Relaxed structures from a DFT study of these cases:
- interstitial Cl in OsSi (Pm-3m)
- Cl on Si's site in OsSi (Pm-3m)
- off-center Cl on Os's site in OsSi (Pm-3m)

They can include metastable forms and reference structures, such as a clean host or a free molecule. Learned potentials proposed many of the starting structures, and made any amorphous part.

A periodic cell (ClOs108Si108), relaxed in r2SCAN:
217
Lattice="8.8081 8.8081 8.8081 -8.8081 8.8081 -8.8081 -8.8081 8.8081 8.8081" pbc="T T T"
Cl -8.808 8.808 -7.34
Si -8.808 8.808 -5.229
Os -7.285 7.285 -4.409
Os -10.331 10.331 -4.409
Os -7.285 10.331 -4.409
Si -2.954 2.954 -2.954
Si -5.854 5.854 -2.918
Si -5.852 8.808 -2.943
Si -11.763 11.763 -2.918
Si -8.808 11.764 -2.943
Si -5.854 11.763 -2.918
Si -8.808 8.808 -2.793
Os -1.523 1.523 -1.463
Os -4.413 4.413 -1.47
Os -1.469 4.417 -1.469
Os -7.337 7.337 -1.47
Os -4.406 7.342 -1.465
Os -1.468 7.346 -1.47
Os -10.279 10.279 -1.47
Os -7.337 10.279 -1.47
Os -4.406 10.274 -1.465
Os -1.468 10.27 -1.47
Os -13.203 13.203 -1.47
Os -10.274 13.21 -1.465
Os -7.342 13.21 -1.465
Os -4.413 13.203 -1.47
Os -1.469 13.199 -1.469
Os -16.093 16.093 -1.463
Os -1.523 16.093 -1.463
Si -3.007 3.007 -0.017
Si -5.879 5.879 0.004
Si -2.937 5.897 0.001
Si 0 5.891 0.012
Si -8.808 8.808 0.014
Si -5.871 8.808 0
Si -2.933 8.808 0.003
Si 0 8.808 0.004
Si -11.738 11.738 0.004
Si -8.808 11.745 0
Si -5.879 11.738 0.004
Si -2.937 11.72 0.001
Si 0 11.726 0.012
Si -14.609 14.609 -0.017
Si -3.007 14.609 -0.017
Si -11.72 14.679 0.001
Si -8.808 14.683 0.003
Si -5.897 14.679 0.001
Si -11.726 17.616 0.012
Si -8.808 17.616 0.004
Si -5.891 17.616 0.012
Si 0 2.962 0.061
Si 0 14.654 0.061
Si -14.654 17.616 0.061
Si -2.962 17.616 0.061
Os -1.709 1.709 1.468
Os -4.428 4.428 1.468
Os -1.483 4.502 1.468
Os -7.344 7.344 1.468
Os -4.412 7.348 1.468
Os -1.473 7.37 1.468
Os -1.473 10.246 1.468
Os -10.272 10.272 1.468
Os -7.344 10.272 1.468
Os -4.412 10.268 1.468
Os -1.483 13.114 1.468
Os -13.188 13.188 1.468
Os -10.268 13.204 1.468
Os -7.348 13.204 1.468
Os -4.428 13.188 1.468
Os -15.908 15.908 1.468
Os -1.709 15.908 1.468
Os -13.114 16.133 1.468
Os -10.246 16.144 1.468
Os -7.37 16.144 1.468
Os -4.502 16.133 1.468
Si 0 2.962 2.875
Si -5.879 5.879 2.932
Si -2.937 5.897 2.935
Si 0 5.891 2.924
Si -8.808 8.808 2.922
Si -5.871 8.808 2.936
Si -2.933 8.808 2.933
Si 0 8.808 2.932
Si 2.933 8.808 2.933
Si -11.738 11.738 2.932
Si -8.808 11.745 2.936
Si -5.879 11.738 2.932
Si -2.937 11.72 2.935
Si 0 11.726 2.924
Si -11.72 14.679 2.935
Si -8.808 14.683 2.933
Si -5.897 14.679 2.935
Si 0 14.654 2.875
Si -14.654 17.616 2.875
Si -11.726 17.616 2.924
Si -8.808 17.616 2.932
Si -5.891 17.616 2.924
Si -2.962 17.616 2.875
Si -3.007 3.007 2.953
Si -14.609 14.609 2.953
Si -3.007 14.609 2.953
Os -4.413 4.413 4.406
Os -1.469 4.417 4.405
Os 1.469 4.417 4.405
Os -7.337 7.337 4.406
Os -4.406 7.342 4.401
Os -1.468 7.346 4.406
Os 1.468 7.346 4.406
Os -10.279 10.279 4.406
Os -7.337 10.279 4.406
Os -4.406 10.274 4.401
Os -1.468 10.27 4.406
Os 1.468 10.27 4.406
Os -13.203 13.203 4.406
Os -10.274 13.21 4.401
Os -7.342 13.21 4.401
Os -4.413 13.203 4.406
Os -1.469 13.199 4.405
Os 1.469 13.199 4.405
Os -13.199 16.147 4.405
Os -10.27 16.148 4.406
Os -7.346 16.148 4.406
Os -4.417 16.147 4.405
Os -1.523 16.093 4.399
Os -13.199 19.086 4.405
Os -10.27 19.085 4.406
Os -7.346 19.085 4.406
Os -4.417 19.086 4.405
Si -8.808 8.808 5.729
Si -5.854 5.854 5.855
Si -2.927 5.881 5.872
Si 0 5.879 5.87
Si 2.927 5.881 5.872
Si 5.854 5.854 5.855
Si -5.852 8.808 5.879
Si -2.929 8.808 5.874
Si 0 8.808 5.872
Si 2.929 8.808 5.874
Si 5.852 8.808 5.879
Si -2.927 11.735 5.872
Si 0 11.737 5.87
Si 2.927 11.735 5.872
Si -8.808 11.764 5.879
Si -5.854 11.763 5.855
Si -11.735 14.689 5.872
Si -8.808 14.687 5.874
Si -5.881 14.689 5.872
Si -2.954 14.662 5.89
Si 0 14.661 5.865
Si -11.737 17.616 5.87
Si -8.808 17.616 5.872
Si -5.879 17.616 5.87
Si -2.956 17.616 5.865
Si -11.735 20.544 5.872
Si -8.808 20.545 5.874
Si -5.881 20.544 5.872
Si -8.808 23.469 5.879
Os -4.391 7.339 7.339
Os -1.462 7.34 7.338
Os 1.462 7.34 7.338
Os 4.391 7.339 7.339
Os -7.285 10.331 7.345
Os -4.391 10.277 7.339
Os -1.462 10.277 7.338
Os 1.462 10.277 7.338
Os 4.391 10.277 7.339
Os -7.339 13.225 7.339
Os -4.395 13.221 7.338
Os -1.466 13.214 7.343
Os 1.466 13.214 7.343
Os -1.471 16.146 7.338
Os -7.34 16.154 7.338
Os -4.402 16.15 7.343
Os -7.34 19.079 7.338
Os -4.402 19.082 7.343
Os -7.339 22.007 7.339
Si -8.808 8.808 8.165
Si -2.911 11.745 8.809
Si 0 11.741 8.811
Si 2.911 11.745 8.809
Si -5.801 11.815 8.791
Si -5.871 14.705 8.809
Si -2.929 14.687 8.812
Si 0 14.679 8.809
Si -5.875 17.616 8.811
Si -2.937 17.616 8.809
Si -5.871 20.528 8.809
Os -4.306 10.292 10.276
Os -1.438 10.281 10.276
Os 1.438 10.281 10.276
Os 4.306 10.292 10.276
Os -7.1 10.517 10.276
Os -4.38 13.236 10.276
Os -1.46 13.22 10.276
Os 1.46 13.22 10.276
Os -7.325 13.311 10.276
Os -7.335 16.178 10.276
Os -4.396 16.156 10.276
Os -1.464 16.153 10.276
Os -7.335 19.055 10.276
Os -4.396 19.076 10.276
Os -7.325 21.922 10.276
Si -2.911 11.745 11.743
Si 0 11.741 11.742
Si 2.911 11.745 11.743
Si -5.871 14.705 11.743
Si -2.929 14.687 11.74
Si 0 14.679 11.744
Si -2.937 17.616 11.744
Si -5.871 20.528 11.743
Si -5.801 11.815 11.761
Os -4.395 13.221 13.214
Os -1.466 13.214 13.209
Os 1.466 13.214 13.209
Os -1.471 16.146 13.214
Os -4.402 16.15 13.209
Os -4.402 19.082 13.209

A periodic cell (ClOs108Si107), relaxed in r2SCAN:
216
Lattice="8.8081 8.8081 8.8081 -8.8081 8.8081 -8.8081 -8.8081 8.8081 8.8081" pbc="T T T"
Os -7.291 7.291 -7.291
Si -5.875 5.875 -5.875
Si -5.867 8.808 -5.867
Si -8.808 8.808 -5.85
Os -4.404 4.404 -4.404
Os -7.341 7.341 -4.386
Os -4.404 7.339 -4.404
Os -10.275 10.275 -4.386
Os -7.341 10.275 -4.386
Os -4.404 10.277 -4.404
Si -2.933 2.933 -2.933
Si -5.871 5.871 -2.934
Si -2.937 5.874 -2.937
Si -8.808 8.808 -2.932
Si -5.874 8.808 -2.934
Si -2.936 8.808 -2.936
Si -11.745 11.745 -2.934
Si -8.808 11.742 -2.934
Si -5.871 11.745 -2.934
Si -2.937 11.742 -2.937
Os -1.518 1.518 -1.518
Os -4.404 4.404 -1.469
Os -1.467 4.423 -1.467
Os -7.34 7.34 -1.463
Os -4.404 7.341 -1.467
Os -1.468 7.345 -1.468
Os -10.277 10.277 -1.463
Os -7.34 10.277 -1.463
Os -4.404 10.276 -1.467
Os -1.468 10.271 -1.468
Os -13.213 13.213 -1.469
Os -10.276 13.212 -1.467
Os -7.341 13.212 -1.467
Os -4.404 13.213 -1.469
Os -1.467 13.194 -1.467
Cl 0 0 0
Si -2.941 2.941 0
Si 0 2.958 0
Si -5.872 5.872 0
Si -2.934 5.875 0
Si 0 5.877 0
Si -8.808 8.808 0
Si -5.872 8.808 0
Si -2.936 8.808 0
Si 0 8.808 0
Si -11.744 11.744 0
Si -8.808 11.744 0
Si -5.872 11.744 0
Si -2.934 11.742 0
Si 0 11.74 0
Si -14.675 14.675 0
Si -11.742 14.682 0
Si -8.808 14.681 0
Si -5.875 14.682 0
Si -2.941 14.675 0
Si 0 14.658 0
Os -1.518 1.518 1.518
Os 1.518 1.518 1.518
Os -4.404 4.404 1.469
Os -1.467 4.423 1.467
Os 1.467 4.423 1.467
Os -7.34 7.34 1.463
Os -4.404 7.341 1.467
Os -1.468 7.345 1.468
Os 1.468 7.345 1.468
Os -10.277 10.277 1.463
Os -7.34 10.277 1.463
Os -4.404 10.276 1.467
Os -1.468 10.271 1.468
Os 1.468 10.271 1.468
Os -13.213 13.213 1.469
Os -10.276 13.212 1.467
Os -7.341 13.212 1.467
Os -4.404 13.213 1.469
Os -1.467 13.194 1.467
Os 1.467 13.194 1.467
Os -13.194 16.149 1.467
Os -10.271 16.148 1.468
Os -7.345 16.148 1.468
Os -4.423 16.149 1.467
Os -1.518 16.099 1.518
Si -2.933 2.933 2.933
Si 0 2.941 2.941
Si 2.933 2.933 2.933
Si -5.871 5.871 2.934
Si -2.937 5.874 2.937
Si 0 5.875 2.934
Si 2.937 5.874 2.937
Si -8.808 8.808 2.932
Si -5.874 8.808 2.934
Si -2.936 8.808 2.936
Si 0 8.808 2.936
Si 2.936 8.808 2.936
Si -11.745 11.745 2.934
Si -8.808 11.742 2.934
Si -5.871 11.745 2.934
Si -2.937 11.742 2.937
Si 0 11.742 2.934
Si 2.937 11.742 2.937
Si -11.742 14.679 2.937
Si -8.808 14.681 2.936
Si -5.874 14.679 2.937
Si -2.933 14.683 2.933
Si 0 14.675 2.941
Si -11.742 17.616 2.934
Si -8.808 17.616 2.936
Si -5.875 17.616 2.934
Si -2.941 17.616 2.941
Os -4.404 4.404 4.404
Os -1.469 4.404 4.404
Os 1.469 4.404 4.404
Os 4.404 4.404 4.404
Os -7.341 7.341 4.386
Os -4.404 7.339 4.404
Os -1.467 7.341 4.404
Os 1.467 7.341 4.404
Os 4.404 7.339 4.404
Os -10.275 10.275 4.386
Os -7.341 10.275 4.386
Os -4.404 10.277 4.404
Os -1.467 10.276 4.404
Os 1.467 10.276 4.404
Os 4.404 10.277 4.404
Os -10.277 13.212 4.404
Os -7.339 13.212 4.404
Os -4.404 13.212 4.404
Os -1.469 13.213 4.404
Os 1.469 13.213 4.404
Os -10.276 16.149 4.404
Os -7.341 16.149 4.404
Os -4.404 16.147 4.404
Os -1.467 16.149 4.423
Os -10.276 19.084 4.404
Os -7.341 19.084 4.404
Os -4.404 19.085 4.404
Si -8.808 8.808 5.85
Si -5.875 5.875 5.875
Si -2.934 5.871 5.871
Si 0 5.872 5.872
Si 2.934 5.871 5.871
Si 5.875 5.875 5.875
Si -5.867 8.808 5.867
Si -2.934 8.808 5.874
Si 0 8.808 5.872
Si 2.934 8.808 5.874
Si 5.867 8.808 5.867
Si -8.808 11.749 5.867
Si -5.875 11.742 5.875
Si -2.934 11.745 5.871
Si 0 11.744 5.872
Si 2.934 11.745 5.871
Si -8.808 14.683 5.874
Si -5.871 14.682 5.871
Si -2.937 14.679 5.874
Si 0 14.682 5.875
Si -8.808 17.616 5.872
Si -5.872 17.616 5.872
Si -2.934 17.616 5.875
Si -8.808 20.55 5.874
Si -5.871 20.55 5.871
Os -7.291 7.291 7.291
Os -4.386 7.341 7.341
Os -1.463 7.34 7.34
Os 1.463 7.34 7.34
Os 4.386 7.341 7.341
Os 7.291 7.291 7.291
Os -7.291 10.326 7.291
Os -4.386 10.275 7.341
Os -1.463 10.277 7.34
Os 1.463 10.277 7.34
Os 4.386 10.275 7.341
Os -7.341 13.231 7.341
Os -4.404 13.212 7.339
Os -1.467 13.212 7.341
Os 1.467 13.212 7.341
Os -4.404 16.149 7.341
Os -1.468 16.148 7.345
Os -7.34 16.154 7.34
Os -7.34 19.079 7.34
Os -4.404 19.084 7.341
Os -7.341 22.002 7.341
Si -5.85 8.808 8.808
Si -2.932 8.808 8.808
Si 0 8.808 8.808
Si 2.932 8.808 8.808
Si 5.85 8.808 8.808
Si -5.867 11.749 8.808
Si -2.934 11.742 8.808
Si 0 11.744 8.808
Si 2.934 11.742 8.808
Si -5.874 14.683 8.808
Si -2.936 14.681 8.808
Si 0 14.681 8.808
Si -5.872 17.616 8.808
Si -2.936 17.616 8.808
Si -5.874 20.55 8.808
Os -4.386 10.275 10.275
Os -1.463 10.277 10.277
Os 1.463 10.277 10.277
Os 4.386 10.275 10.275
Os -4.404 13.212 10.277
Os -1.467 13.212 10.276
Os 1.467 13.212 10.276
Os -4.404 16.149 10.276
Os -1.468 16.148 10.271
Os -4.404 19.084 10.276
Si -2.934 11.745 11.745
Si 0 11.744 11.744
Si 2.934 11.745 11.745
Si -2.937 14.679 11.742
Si 0 14.682 11.742
Si -2.934 17.616 11.742
Os -1.469 13.213 13.213
Os 1.469 13.213 13.213
Os -1.467 16.149 13.194
Si 0 14.675 14.675

A periodic cell (ClOs107Si108), relaxed in r2SCAN:
216
Lattice="8.8081 8.8081 8.8081 -8.8081 8.8081 -8.8081 -8.8081 8.8081 8.8081" pbc="T T T"
Si -8.765 8.848 -8.765
Os -7.34 7.386 -7.34
Si -5.87 5.881 -5.87
Si -8.765 8.848 -5.915
Si -5.915 8.848 -5.915
Si -8.922 11.749 -5.758
Si -5.758 11.749 -5.758
Os -4.406 4.409 -4.406
Os -4.409 7.356 -4.409
Os -4.38 10.281 -4.38
Os -7.34 13.207 -4.403
Os -7.34 10.224 -4.329
Si -2.952 5.885 -2.952
Si -5.868 8.798 -2.929
Si -2.926 8.804 -2.926
Si -8.803 11.739 -2.919
Si -5.877 11.739 -2.919
Si -2.93 11.738 -2.93
Si -11.761 14.693 -2.92
Si -8.807 14.678 -2.934
Si -5.873 14.678 -2.934
Si -2.92 14.693 -2.92
Os -4.407 4.406 -1.471
Os -1.483 4.419 -1.483
Os -4.405 7.341 -1.466
Os -1.468 7.343 -1.468
Os -4.402 10.276 -1.46
Os -1.465 10.28 -1.465
Os -13.214 13.217 -1.466
Os -10.279 13.214 -1.465
Os -7.34 13.211 -1.466
Os -4.402 13.214 -1.465
Os -1.466 13.217 -1.466
Os -7.34 16.144 -1.468
Os -7.34 10.273 -1.433
Si -0.114 2.941 -0.114
Si -2.938 5.87 0.001
Si -0.004 5.885 -0.004
Si -8.808 8.807 0.005
Si -5.872 8.807 0.005
Si -2.935 8.809 0.001
Si 0.002 8.815 0.002
Si -11.746 11.745 0.002
Si -8.808 11.742 0.003
Si -5.872 11.742 0.003
Si -2.935 11.745 0.002
Si 0.002 11.749 0.002
Si -14.678 14.689 -0.002
Si -11.748 14.681 0.006
Si -8.809 14.677 0.001
Si -5.871 14.677 0.001
Si -2.932 14.681 0.006
Si -0.002 14.689 -0.002
Si -11.737 17.606 -0.004
Si -2.943 17.606 -0.004
Si -14.724 17.656 0.043
Cl 1.468 2.237 1.468
Os -1.469 4.399 1.468
Os 1.468 4.58 1.468
Os -7.34 7.34 1.468
Os -4.404 7.336 1.468
Os -1.471 7.336 1.468
Os 1.468 7.41 1.468
Os -7.34 10.281 1.468
Os -4.403 10.272 1.468
Os -1.467 10.268 1.468
Os 1.468 10.317 1.468
Os -10.277 13.208 1.468
Os -7.34 13.214 1.468
Os -4.404 13.208 1.468
Os -1.466 13.198 1.468
Os 1.468 13.245 1.468
Os -13.202 16.123 1.468
Os -10.27 16.145 1.468
Os -7.34 16.148 1.468
Os -4.41 16.145 1.468
Os -1.479 16.123 1.468
Os -13.137 19.032 1.468
Os -1.543 19.032 1.468
Os -10.241 19.081 1.468
Os -4.439 19.081 1.468
Si -2.938 5.87 2.935
Si -0.004 5.885 2.94
Si 2.94 5.885 2.94
Si -8.808 8.807 2.931
Si -5.872 8.807 2.931
Si -2.935 8.809 2.935
Si 0.002 8.815 2.934
Si 2.934 8.815 2.934
Si -11.746 11.745 2.934
Si -8.808 11.742 2.933
Si -5.872 11.742 2.933
Si -2.935 11.745 2.934
Si 0.002 11.749 2.934
Si 2.934 11.749 2.934
Si -11.748 14.681 2.93
Si -8.809 14.677 2.935
Si -5.871 14.677 2.935
Si -2.932 14.681 2.93
Si -0.002 14.689 2.938
Si -11.737 17.606 2.94
Si -8.803 17.615 2.936
Si -5.877 17.615 2.936
Si -2.943 17.606 2.94
Si -8.805 20.55 2.936
Si -5.875 20.55 2.936
Os -4.407 4.406 4.407
Os -1.483 4.419 4.419
Os 4.419 4.419 4.419
Os -4.405 7.341 4.402
Os -1.468 7.343 4.404
Os 1.468 7.336 4.407
Os 4.404 7.343 4.404
Os -7.34 10.273 4.369
Os -4.402 10.276 4.396
Os -1.465 10.28 4.401
Os 1.468 10.268 4.404
Os 4.401 10.28 4.401
Os -10.279 13.214 4.401
Os -7.34 13.211 4.402
Os -4.402 13.214 4.401
Os -1.466 13.217 4.402
Os 1.468 13.198 4.402
Os -10.274 16.149 4.403
Os -7.34 16.144 4.404
Os -4.406 16.149 4.403
Os 1.468 16.123 4.415
Os -1.463 16.164 4.399
Os -10.268 19.084 4.407
Os -7.34 19.08 4.405
Os -4.412 19.084 4.407
Os -1.492 19.089 4.428
Os -7.34 22.016 4.405
Si -5.868 8.798 5.865
Si -2.926 8.804 5.862
Si 0.001 8.809 5.871
Si 2.935 8.809 5.871
Si 5.862 8.804 5.862
Si -8.803 11.739 5.855
Si -5.877 11.739 5.855
Si -2.93 11.738 5.866
Si 0.002 11.745 5.871
Si 2.934 11.745 5.871
Si 5.866 11.738 5.866
Si -8.807 14.678 5.87
Si -5.873 14.678 5.87
Si -2.92 14.693 5.856
Si 0.006 14.681 5.868
Si 2.93 14.681 5.868
Si -8.807 17.617 5.873
Si -5.873 17.617 5.873
Si -2.946 17.612 5.882
Si -0.004 17.606 5.879
Si -2.942 20.546 5.878
Si -8.806 20.553 5.873
Si -5.874 20.553 5.873
Si -8.802 23.489 5.876
Si -5.878 23.489 5.876
Os -1.466 7.341 7.341
Os 4.402 7.341 7.341
Os -4.409 7.356 7.345
Os 7.345 7.356 7.345
Os -7.34 10.224 7.265
Os -4.38 10.281 7.316
Os -1.46 10.276 7.338
Os 1.468 10.272 7.339
Os 4.396 10.276 7.338
Os 7.316 10.281 7.316
Os -7.34 13.207 7.34
Os -4.389 13.228 7.325
Os -1.465 13.214 7.338
Os 1.468 13.208 7.34
Os -7.34 16.145 7.337
Os -1.467 16.149 7.342
Os 1.468 16.145 7.346
Os -4.404 16.151 7.34
Os -7.34 19.076 7.341
Os -4.407 19.089 7.343
Os -1.471 19.084 7.348
Os -7.34 22.006 7.342
Os -7.34 24.931 7.329
Si -5.758 11.749 8.694
Si 0.005 8.807 8.808
Si 2.931 8.807 8.808
Si -2.919 11.739 8.813
Si 0.003 11.742 8.808
Si 2.933 11.742 8.808
Si 5.855 11.739 8.813
Si -5.868 14.693 8.804
Si -2.934 14.678 8.809
Si 0.001 14.677 8.807
Si 2.935 14.677 8.807
Si -5.875 17.623 8.811
Si -2.937 17.617 8.809
Si -5.874 20.558 8.811
Os 1.468 10.281 10.276
Os -4.403 13.207 10.276
Os -1.466 13.211 10.276
Os 1.468 13.214 10.276
Os 4.402 13.211 10.276
Os -4.401 16.145 10.276
Os -1.468 16.144 10.276
Os -4.405 19.076 10.276
Os -1.469 19.08 10.276
Os -4.406 22.006 10.276
Si -2.919 11.739 11.739
Si 5.855 11.739 11.739
Si -2.934 14.678 11.743
Si 0.001 14.677 11.745
Si 2.935 14.677 11.745
Si -2.937 17.617 11.743
Os -1.465 13.214 13.215
Os -1.467 16.149 13.21
Os 1.468 16.145 13.206
Os -1.471 19.084 13.204
Si -0.004 17.606 14.673
